Relaxed structures: R-3m NiBr2(0001) on P212121 BeO2H2(001)

9 cells of NiBr2(0001) on 5 of BeO2H2(001), with [1-100] along [110]; the film is strained by +1.3% and −3.5% in the plane and +1.2% along its normal. The learned potential PET-MAD placed the film on the substrate, for up to three pairs of terminations. DFT then relaxed up to 6 Å on each side of the interface, with the rest of the substrate held and the rest of the film rigid, and the same atoms of each slab alone.

The interface (50 Be, 54 Br, 100 H, 27 Ni and 100 O atoms), relaxed in r2SCAN+rVV10:
331
Lattice="4.4319 4.5644 0 -13.2957 9.1287 0 0 0 48" pbc="T T F"
H -0.778 2.676 6.579
H -9.642 7.24 6.579
H -5.21 7.24 6.579
H -0.778 7.24 6.579
H -9.642 11.804 6.579
O -0.562 1.785 6.866
O -4.994 6.35 6.866
O -0.562 6.35 6.866
O -9.426 10.914 6.866
O -4.994 10.914 6.866
H 0.731 1.938 7.703
Be -6.095 5.698 7.665
Be -1.663 5.698 7.665
Be 2.769 5.698 7.665
H -8.133 6.503 7.703
H -3.701 6.503 7.703
H 0.731 6.503 7.703
Be -10.527 10.262 7.665
Be -6.095 10.262 7.665
H -8.133 11.067 7.703
O -5.893 4.243 8.137
O -1.461 4.243 8.137
O 2.971 4.243 8.137
O -10.325 8.808 8.137
O -5.893 8.808 8.137
O 1.567 1.91 8.273
H -4.958 4.068 8.346
H -0.526 4.068 8.346
H 3.905 4.068 8.346
O -7.297 6.474 8.273
O -2.865 6.474 8.273
O 1.567 6.474 8.273
H -9.39 8.632 8.346
H -4.958 8.632 8.346
O -7.297 11.038 8.273
Be -2.363 3.239 9.051
Be 2.069 3.239 9.051
Be -11.227 7.803 9.051
Be -6.795 7.803 9.051
Be -2.363 7.803 9.051
H -3.447 5.046 9.441
H 0.985 5.046 9.441
H -12.311 9.61 9.441
H -7.879 9.61 9.441
H -3.447 9.61 9.441
O -3.608 4.101 9.605
O 0.824 4.101 9.605
O -12.472 8.665 9.605
O -8.04 8.665 9.605
O -3.608 8.665 9.605
O -1.399 2.744 10.276
O -10.262 7.308 10.276
O -5.831 7.308 10.276
O -1.399 7.308 10.276
O -10.262 11.872 10.276
H -1.199 1.801 10.424
H -5.631 6.365 10.424
H -1.199 6.365 10.424
H -10.063 10.93 10.424
H -5.631 10.93 10.424
Be -4.592 3.645 10.823
Be -0.16 3.645 10.823
Be -9.024 8.21 10.823
Be -4.592 8.21 10.823
Be -9.024 12.774 10.823
H -2.8 2.614 11.43
H 1.632 2.614 11.43
H -7.232 7.178 11.43
H -2.8 7.178 11.43
H -7.232 11.743 11.43
O -5.171 4.977 11.537
O -0.74 4.977 11.537
O 3.692 4.977 11.537
O -9.603 9.541 11.537
O -5.171 9.541 11.537
O -3.692 2.695 11.828
O 0.74 2.695 11.828
O -8.124 7.259 11.828
O -3.692 7.259 11.828
O -8.124 11.824 11.828
H -6.064 4.896 11.936
H -1.632 4.896 11.936
H 2.8 4.896 11.936
H -10.496 9.461 11.936
H -6.064 9.461 11.936
Be 0.158 1.366 12.541
Be -4.274 5.93 12.541
Be 0.158 5.93 12.541
Be -8.705 10.494 12.541
Be -4.274 10.494 12.541
H -3.24 4.073 12.933
H 1.192 4.073 12.933
H -12.104 8.638 12.933
H -7.672 8.637 12.933
H -3.24 8.638 12.933
O -3.036 5.019 13.084
O 1.395 5.019 13.084
O -11.9 9.583 13.084
O -7.468 9.583 13.084
O -3.036 9.583 13.084
O -0.821 1.828 13.76
O -5.252 6.392 13.76
O -0.821 6.392 13.76
O -9.684 10.956 13.76
O -5.253 10.956 13.76
H -1.024 2.773 13.911
H -9.888 7.338 13.911
H -5.456 7.338 13.911
H -1.024 7.338 13.911
H -9.888 11.902 13.911
Be -6.489 5.481 14.303
Be -2.058 5.481 14.303
Be 2.374 5.481 14.303
Be -10.921 10.045 14.303
Be -6.489 10.045 14.303
H 0.584 1.95 14.909
H -8.28 6.515 14.909
H -3.848 6.515 14.909
H 0.584 6.515 14.909
H -8.28 11.079 14.909
O -5.908 4.152 15.016
O -1.476 4.152 15.016
O 2.955 4.152 15.016
O -10.34 8.716 15.016
O -5.908 8.716 15.016
O 1.476 1.87 15.307
O -7.387 6.434 15.307
O -2.955 6.434 15.307
O 1.476 6.434 15.307
O -7.387 10.998 15.307
H -5.016 4.232 15.414
H -0.584 4.233 15.414
H 3.848 4.233 15.414
H -9.448 8.797 15.414
H -5.016 8.797 15.414
Be -2.374 3.199 16.019
Be 2.058 3.199 16.019
Be -11.238 7.763 16.019
Be -6.806 7.763 16.019
Be -2.374 7.763 16.019
H -3.408 5.056 16.412
H 1.024 5.056 16.412
H -12.271 9.62 16.412
H -7.84 9.62 16.412
H -3.408 9.62 16.412
O -3.611 4.11 16.563
O 0.821 4.11 16.563
O -12.475 8.674 16.563
O -8.043 8.674 16.563
O -3.611 8.674 16.563
O -1.395 2.737 17.238
O -10.259 7.301 17.238
O -5.827 7.301 17.238
O -1.395 7.301 17.238
O -10.259 11.866 17.238
H -1.192 1.791 17.39
H -5.624 6.355 17.39
H -1.192 6.355 17.39
H -10.056 10.92 17.39
H -5.624 10.92 17.39
Be -4.59 3.648 17.782
Be -0.158 3.648 17.782
Be -9.022 8.212 17.782
Be -4.59 8.212 17.782
Be -9.022 12.777 17.782
H -2.8 2.614 18.387
H 1.632 2.614 18.387
H -7.232 7.178 18.387
H -2.8 7.178 18.387
H -7.232 11.743 18.387
O -5.171 4.977 18.495
O -0.74 4.977 18.495
O 3.692 4.977 18.495
O -9.603 9.541 18.495
O -5.171 9.541 18.495
O -3.692 2.695 18.786
O 0.74 2.695 18.786
O -8.124 7.259 18.786
O -3.692 7.259 18.786
O -8.124 11.824 18.786
H -6.064 4.896 18.893
H -1.632 4.896 18.893
H 2.8 4.896 18.893
H -10.496 9.461 18.893
H -6.064 9.461 18.893
Be 0.158 1.366 19.505
Be -4.272 5.929 19.505
Be 0.157 5.931 19.504
Be -8.706 10.493 19.506
Be -4.274 10.495 19.504
H -3.23 4.073 19.879
H 1.205 4.083 19.876
H -12.095 8.647 19.881
H -7.662 8.64 19.877
H -3.233 8.645 19.885
O -3.038 5.015 20.049
O 1.397 5.025 20.044
O -7.468 9.582 20.046
O -11.9 9.588 20.052
O -3.04 9.586 20.052
O -0.827 1.82 20.72
O -5.256 6.378 20.724
O -0.83 6.377 20.723
O -9.691 10.945 20.725
O -5.257 10.945 20.723
H -0.983 2.766 20.897
H -9.846 7.325 20.901
H -5.407 7.323 20.906
H -0.985 7.323 20.899
H -9.847 11.89 20.905
Be -6.499 5.511 21.275
Be -2.072 5.506 21.277
Be 2.365 5.511 21.27
Be -10.934 10.079 21.281
Be -6.499 10.073 21.271
H 0.528 1.782 21.983
O -6.002 4.175 22.044
O 2.869 4.176 22.034
H -8.341 6.336 21.979
H -3.907 6.331 21.983
H 0.52 6.33 21.979
O -6.001 8.736 22.039
H -8.338 10.892 21.976
O -1.58 4.172 22.055
O -10.438 8.743 22.054
O 1.461 1.952 22.208
O -7.407 6.507 22.201
O -2.973 6.507 22.201
O 1.455 6.504 22.194
O -7.404 11.071 22.191
H -5.169 4.202 22.621
H -0.748 4.205 22.633
H 3.7 4.199 22.614
H -9.602 8.779 22.625
H -5.166 8.768 22.614
Be -2.776 3.39 22.665
Be 1.673 3.408 22.663
Be -7.197 7.962 22.662
Be -2.766 7.961 22.661
Be -7.2 12.52 22.662
O -3.893 4.037 23.448
O 0.579 4.093 23.447
O -8.3 8.629 23.447
O -3.87 8.63 23.445
O -8.317 13.165 23.448
H 0.818 4.979 23.734
H -8.068 9.515 23.74
H -3.634 9.516 23.735
H -3.67 4.92 23.759
H -12.523 9.484 23.753
Br 0.431 6.552 26.249
Br -0.572 2.995 26.263
Br 2.889 4.028 26.251
Br -6.448 4.542 26.257
Br -3.003 5.569 26.269
Br -8.932 7.047 26.256
Br -5.496 8.077 26.256
Br -11.367 9.622 26.268
Br -7.936 10.63 26.256
Ni -0.082 0.984 27.693
Ni -2.537 3.511 27.692
Ni 0.904 4.529 27.682
Ni -5.006 6.059 27.697
Ni -1.549 7.072 27.696
Ni -10.905 7.572 27.695
Ni -7.464 8.584 27.685
Ni -4.021 9.603 27.686
Ni -9.926 11.133 27.697
Br -2.07 1.481 29.128
Br 1.38 2.505 29.127
Br -4.522 4.022 29.122
Br -1.079 5.036 29.125
Br -6.993 6.556 29.128
Br -3.543 7.579 29.124
Br -9.446 9.093 29.123
Br -6.008 10.106 29.127
Br -8.464 12.648 29.122
Br 0.012 1 32.389
Br -2.45 3.536 32.389
Br 0.997 4.55 32.389
Br -4.912 6.071 32.389
Br -1.465 7.086 32.389
Br -10.821 7.593 32.389
Br -7.374 8.607 32.389
Br -3.927 9.621 32.389
Br -9.836 11.143 32.389
Ni -1.957 1.507 33.824
Ni 1.49 2.521 33.824
Ni -4.42 4.043 33.824
Ni -0.972 5.057 33.824
Ni -6.882 6.578 33.824
Ni -3.435 7.593 33.824
Ni -9.344 9.114 33.824
Ni -5.897 10.129 33.824
Ni -8.359 12.664 33.824
Br -0.48 3.028 35.26
Br 2.967 4.043 35.26
Br -6.389 4.55 35.26
Br -2.942 5.564 35.26
Br 0.505 6.578 35.26
Br -8.851 7.086 35.26
Br -5.404 8.1 35.26
Br -11.314 9.621 35.26
Br -7.866 10.636 35.26
Br -1.957 1.507 38.532
Br 1.49 2.521 38.532
Br -4.42 4.043 38.532
Br -0.972 5.057 38.532
Br -6.882 6.578 38.532
Br -3.435 7.593 38.532
Br -9.344 9.114 38.532
Br -5.897 10.129 38.532
Br -8.359 12.664 38.532
Ni -0.48 3.028 39.968
Ni 2.967 4.043 39.968
Ni -6.389 4.55 39.968
Ni -2.942 5.564 39.968
Ni 0.505 6.578 39.968
Ni -8.851 7.086 39.968
Ni -5.404 8.1 39.968
Ni -11.314 9.621 39.968
Ni -7.866 10.636 39.968
Br 0.012 1 41.404
Br -2.45 3.536 41.404
Br 0.997 4.55 41.404
Br -4.912 6.071 41.404
Br -1.465 7.086 41.404
Br -10.821 7.593 41.404
Br -7.374 8.607 41.404
Br -3.927 9.621 41.404
Br -9.836 11.143 41.404

The strained slab of R-3m NiBr2(0001) alone (54 Br and 27 Ni atoms), relaxed in r2SCAN+rVV10:
81
Lattice="4.4319 4.5644 0 -13.2957 9.1287 0 0 0 28.8" pbc="T T F"
Br -0.541 3.021 6.821
Br 2.907 4.036 6.821
Br -6.45 4.543 6.821
Br -3.003 5.557 6.821
Br 0.444 6.572 6.821
Br -8.912 7.079 6.821
Br -5.465 8.093 6.821
Br -11.374 9.614 6.821
Br -7.927 10.629 6.821
Ni -0.048 0.993 8.257
Ni -2.51 3.529 8.257
Ni 0.937 4.543 8.257
Ni -4.972 6.064 8.257
Ni -1.525 7.079 8.257
Ni -10.882 7.586 8.257
Ni -7.435 8.6 8.257
Ni -3.988 9.614 8.257
Ni -9.897 11.136 8.257
Br -2.018 1.5 9.692
Br 1.429 2.514 9.692
Br -4.48 4.036 9.692
Br -1.033 5.05 9.692
Br -6.942 6.572 9.692
Br -3.495 7.586 9.692
Br -9.404 9.107 9.692
Br -5.957 10.122 9.692
Br -8.419 12.657 9.692
Br -0.048 0.993 12.964
Br -2.51 3.529 12.964
Br 0.937 4.543 12.964
Br -4.972 6.064 12.964
Br -1.525 7.079 12.964
Br -10.882 7.586 12.964
Br -7.435 8.6 12.964
Br -3.988 9.614 12.964
Br -9.897 11.136 12.964
Ni -2.018 1.5 14.4
Ni 1.429 2.514 14.4
Ni -4.48 4.036 14.4
Ni -1.033 5.05 14.4
Ni -6.942 6.572 14.4
Ni -3.495 7.586 14.4
Ni -9.404 9.107 14.4
Ni -5.957 10.122 14.4
Ni -8.419 12.657 14.4
Br -0.541 3.021 15.836
Br 2.907 4.036 15.836
Br -6.45 4.543 15.836
Br -3.003 5.557 15.836
Br 0.444 6.572 15.836
Br -8.912 7.079 15.836
Br -5.465 8.093 15.836
Br -11.374 9.614 15.836
Br -7.927 10.629 15.836
Br -2.018 1.5 19.108
Br 1.429 2.514 19.108
Br -4.48 4.036 19.108
Br -1.033 5.05 19.108
Br -6.942 6.572 19.108
Br -3.495 7.586 19.108
Br -9.404 9.107 19.108
Br -5.957 10.122 19.108
Br -8.419 12.657 19.108
Ni -0.541 3.021 20.544
Ni 2.907 4.036 20.544
Ni -6.45 4.543 20.544
Ni -3.003 5.557 20.544
Ni 0.444 6.572 20.544
Ni -8.912 7.079 20.544
Ni -5.465 8.093 20.544
Ni -11.374 9.614 20.544
Ni -7.927 10.629 20.544
Br -0.048 0.993 21.979
Br -2.51 3.529 21.979
Br 0.937 4.543 21.979
Br -4.972 6.064 21.979
Br -1.525 7.079 21.979
Br -10.882 7.586 21.979
Br -7.435 8.6 21.979
Br -3.988 9.614 21.979
Br -9.897 11.136 21.979

The interface (50 Be, 54 Br, 100 H, 27 Ni and 100 O atoms), relaxed in r2SCAN+rVV10:
331
Lattice="4.4319 4.5644 0 -13.2957 9.1287 0 0 0 50.4" pbc="T T F"
H 0.676 1.941 7.448
H -8.188 6.505 7.448
H -3.756 6.505 7.448
H 0.676 6.505 7.448
H -8.188 11.069 7.448
O 1.456 1.761 7.975
O -7.407 6.325 7.975
O -2.976 6.326 7.975
O 1.456 6.326 7.975
O -7.407 10.89 7.975
H -3.327 4.983 8.763
H 1.105 4.983 8.763
H -12.191 9.548 8.763
H -7.759 9.548 8.763
H -3.327 9.548 8.763
Be -2.541 2.906 8.851
Be 1.891 2.906 8.851
Be -6.973 7.47 8.851
Be -2.541 7.47 8.851
Be -6.973 12.034 8.851
O -3.444 4.099 9.211
O 0.988 4.099 9.211
O -12.308 8.663 9.211
O -7.876 8.663 9.211
O -3.444 8.663 9.211
O -1.291 2.715 9.76
O -10.155 7.279 9.76
O -5.723 7.279 9.76
O -1.291 7.279 9.76
O -10.155 11.843 9.76
H -1.019 1.787 9.885
H -5.451 6.352 9.885
H -1.019 6.352 9.885
H -9.883 10.916 9.885
H -5.451 10.916 9.885
Be -4.52 3.678 10.321
Be -0.088 3.678 10.321
Be -8.952 8.243 10.321
Be -4.52 8.243 10.321
Be -8.952 12.807 10.321
H -2.765 2.579 11.098
H 1.667 2.579 11.098
O -5.131 4.972 11.06
O -0.699 4.972 11.06
O 3.733 4.972 11.06
H -7.196 7.144 11.098
H -2.765 7.144 11.098
O -9.563 9.536 11.06
O -5.131 9.536 11.06
H -7.196 11.708 11.098
O -3.683 2.691 11.387
O 0.749 2.691 11.387
H -6.042 4.883 11.389
H -1.611 4.883 11.389
H 2.821 4.883 11.389
O -8.115 7.255 11.387
O -3.683 7.255 11.387
H -10.474 9.447 11.389
H -6.043 9.447 11.389
O -8.115 11.82 11.387
Be 0.156 1.354 12.091
Be -4.276 5.918 12.091
Be 0.156 5.918 12.091
Be -8.707 10.483 12.091
Be -4.276 10.483 12.091
H -3.24 4.073 12.482
H 1.192 4.073 12.482
H -12.104 8.638 12.482
H -7.672 8.637 12.482
H -3.24 8.638 12.482
O -3.036 5.019 12.634
O 1.395 5.019 12.634
O -11.9 9.583 12.634
O -7.468 9.583 12.634
O -3.036 9.583 12.634
O -0.821 1.828 13.309
O -5.252 6.392 13.309
O -0.821 6.392 13.309
O -9.684 10.956 13.309
O -5.253 10.956 13.309
H -1.024 2.773 13.461
H -9.888 7.338 13.461
H -5.456 7.338 13.461
H -1.024 7.338 13.461
H -9.888 11.902 13.461
Be -6.489 5.481 13.853
Be -2.058 5.481 13.853
Be 2.374 5.481 13.853
Be -10.921 10.045 13.853
Be -6.489 10.045 13.853
H 0.584 1.95 14.458
H -8.28 6.515 14.458
H -3.848 6.515 14.458
H 0.584 6.515 14.458
H -8.28 11.079 14.458
O -5.908 4.152 14.565
O -1.476 4.152 14.565
O 2.955 4.152 14.565
O -10.34 8.716 14.565
O -5.908 8.716 14.565
O 1.476 1.87 14.856
O -7.387 6.434 14.856
O -2.955 6.434 14.856
O 1.476 6.434 14.856
O -7.387 10.998 14.856
H -5.016 4.232 14.964
H -0.584 4.233 14.964
H 3.848 4.233 14.964
H -9.448 8.797 14.964
H -5.016 8.797 14.964
Be -2.374 3.199 15.569
Be 2.058 3.199 15.569
Be -11.238 7.763 15.569
Be -6.806 7.763 15.569
Be -2.374 7.763 15.569
H -3.408 5.056 15.961
H 1.024 5.056 15.961
H -12.271 9.62 15.961
H -7.84 9.62 15.961
H -3.408 9.62 15.961
O -3.611 4.11 16.113
O 0.821 4.11 16.113
O -12.475 8.674 16.113
O -8.043 8.674 16.113
O -3.611 8.674 16.113
O -1.395 2.737 16.788
O -10.259 7.301 16.788
O -5.827 7.301 16.788
O -1.395 7.301 16.788
O -10.259 11.866 16.788
H -1.192 1.791 16.939
H -5.624 6.355 16.939
H -1.192 6.355 16.939
H -10.056 10.92 16.939
H -5.624 10.92 16.939
Be -4.59 3.648 17.332
Be -0.158 3.648 17.332
Be -9.022 8.212 17.332
Be -4.59 8.212 17.332
Be -9.022 12.777 17.332
H -2.8 2.614 17.937
H 1.632 2.614 17.937
H -7.232 7.178 17.937
H -2.8 7.178 17.937
H -7.232 11.743 17.937
O -5.171 4.977 18.044
O -0.74 4.977 18.044
O 3.692 4.977 18.044
O -9.603 9.541 18.044
O -5.171 9.541 18.044
O -3.692 2.695 18.335
O 0.74 2.695 18.335
O -8.124 7.259 18.335
O -3.692 7.259 18.335
O -8.124 11.824 18.335
H -6.064 4.896 18.443
H -1.632 4.896 18.443
H 2.8 4.896 18.443
H -10.496 9.461 18.443
H -6.064 9.461 18.443
Be 0.158 1.366 19.048
Be -4.274 5.93 19.048
Be 0.158 5.93 19.048
Be -8.705 10.494 19.048
Be -4.274 10.494 19.048
H -3.24 4.073 19.44
H 1.192 4.073 19.44
H -12.104 8.638 19.44
H -7.672 8.637 19.44
H -3.24 8.638 19.44
O -3.036 5.019 19.591
O 1.395 5.019 19.591
O -11.9 9.583 19.591
O -7.468 9.583 19.591
O -3.036 9.583 19.591
O -0.821 1.828 20.267
O -5.252 6.392 20.267
O -0.821 6.392 20.267
O -9.684 10.956 20.267
O -5.253 10.956 20.267
H -1.027 2.768 20.411
H -9.89 7.333 20.408
H -5.458 7.332 20.411
H -1.027 7.333 20.407
H -9.893 11.897 20.409
Be -6.491 5.489 20.814
Be -2.059 5.49 20.813
Be 2.371 5.492 20.813
Be -10.925 10.057 20.814
Be -6.49 10.052 20.812
H 0.6 1.964 21.514
O -5.895 4.157 21.526
O -1.466 4.16 21.524
O 2.964 4.164 21.532
H -8.261 6.521 21.51
H -3.835 6.521 21.502
H 0.595 6.519 21.502
O -10.333 8.724 21.524
O -5.896 8.724 21.528
H -8.263 11.083 21.495
O 1.514 1.879 21.843
H -4.97 4.257 21.797
H -0.543 4.261 21.802
H 3.889 4.264 21.805
O -7.348 6.44 21.842
O -2.923 6.437 21.838
O 1.506 6.435 21.838
H -9.41 8.825 21.799
H -4.972 8.824 21.806
O -7.353 11 21.835
Be -2.305 3.157 22.581
Be 2.124 3.169 22.594
Be -11.164 7.716 22.583
Be -6.734 7.727 22.591
Be -2.303 7.721 22.584
H -3.23 5.056 23.016
H 1.19 5.07 23.018
H -12.086 9.617 23.021
H -7.671 9.621 23.019
H -3.229 9.618 23.021
O -3.501 4.127 23.149
O -12.359 8.688 23.148
O 0.923 4.141 23.155
O -7.937 8.692 23.16
O -3.501 8.689 23.152
O -1.222 2.737 23.681
O -10.078 7.287 23.678
O -5.655 7.312 23.699
O -1.222 7.298 23.69
O -10.09 11.885 23.703
Be -4.753 3.928 24.048
H -1.095 1.859 24.141
Be -0.329 3.931 24.053
Be -9.192 8.486 24.054
Be -4.746 8.497 24.062
Be -9.173 13.066 24.058
H -5.538 6.43 24.153
H -1.122 6.423 24.158
H -9.989 11.003 24.163
H -5.532 10.98 24.152
O -0.728 0.535 24.926
O -5.203 5.085 24.905
O -0.794 5.072 24.924
O -9.674 9.625 24.918
O -5.179 9.65 24.936
H -5.99 4.901 25.422
H -1.58 4.876 25.441
H -10.468 9.43 25.422
H 2.926 4.925 25.46
H -5.959 9.465 25.464
Br -0.959 2.854 27.788
Br 2.475 3.857 27.805
Br -3.403 5.398 27.8
Br 0.041 6.429 27.806
Br -9.325 6.928 27.795
Br -5.888 7.914 27.797
Br -2.447 8.934 27.806
Br -11.789 9.447 27.799
Br -8.323 10.48 27.805
Ni -0.486 0.827 29.224
Ni -2.941 3.364 29.238
Ni 0.498 4.381 29.229
Ni -5.404 5.893 29.231
Ni -1.951 6.906 29.24
Ni -7.869 8.437 29.234
Ni -4.429 9.452 29.225
Ni -10.324 10.962 29.236
Ni -6.877 11.982 29.239
Br 0.974 2.341 30.658
Br -4.93 3.876 30.671
Br -1.476 4.881 30.671
Br 1.968 5.893 30.667
Br -7.395 6.4 30.662
Br -3.949 7.417 30.66
Br -9.851 8.945 30.671
Br -6.4 9.951 30.67
Br -8.871 12.494 30.665
Br -0.398 0.836 33.925
Br -2.86 3.372 33.925
Br 0.587 4.386 33.925
Br -5.322 5.907 33.925
Br -1.875 6.922 33.925
Br -7.784 8.443 33.925
Br -4.337 9.457 33.925
Br -10.246 10.979 33.925
Br -6.799 11.993 33.925
Ni 1.08 2.357 35.36
Ni -4.829 3.879 35.36
Ni -1.382 4.893 35.36
Ni 2.065 5.907 35.36
Ni -7.292 6.415 35.36
Ni -3.845 7.429 35.36
Ni -9.754 8.95 35.36
Ni -6.307 9.965 35.36
Ni -8.769 12.5 35.36
Br -0.89 2.865 36.796
Br 2.557 3.879 36.796
Br -3.352 5.4 36.796
Br 0.095 6.415 36.796
Br -9.261 6.922 36.796
Br -5.814 7.936 36.796
Br -2.367 8.95 36.796
Br -11.724 9.457 36.796
Br -8.276 10.472 36.796
Br 1.08 2.357 40.068
Br -4.829 3.879 40.068
Br -1.382 4.893 40.068
Br 2.065 5.907 40.068
Br -7.292 6.415 40.068
Br -3.845 7.429 40.068
Br -9.754 8.95 40.068
Br -6.307 9.965 40.068
Br -8.769 12.5 40.068
Ni -0.89 2.865 41.504
Ni 2.557 3.879 41.504
Ni -3.352 5.4 41.504
Ni 0.095 6.415 41.504
Ni -9.261 6.922 41.504
Ni -5.814 7.936 41.504
Ni -2.367 8.95 41.504
Ni -11.724 9.457 41.504
Ni -8.276 10.472 41.504
Br -0.398 0.836 42.94
Br -2.86 3.372 42.94
Br 0.587 4.386 42.94
Br -5.322 5.907 42.94
Br -1.875 6.922 42.94
Br -7.784 8.443 42.94
Br -4.337 9.457 42.94
Br -10.246 10.979 42.94
Br -6.799 11.993 42.94
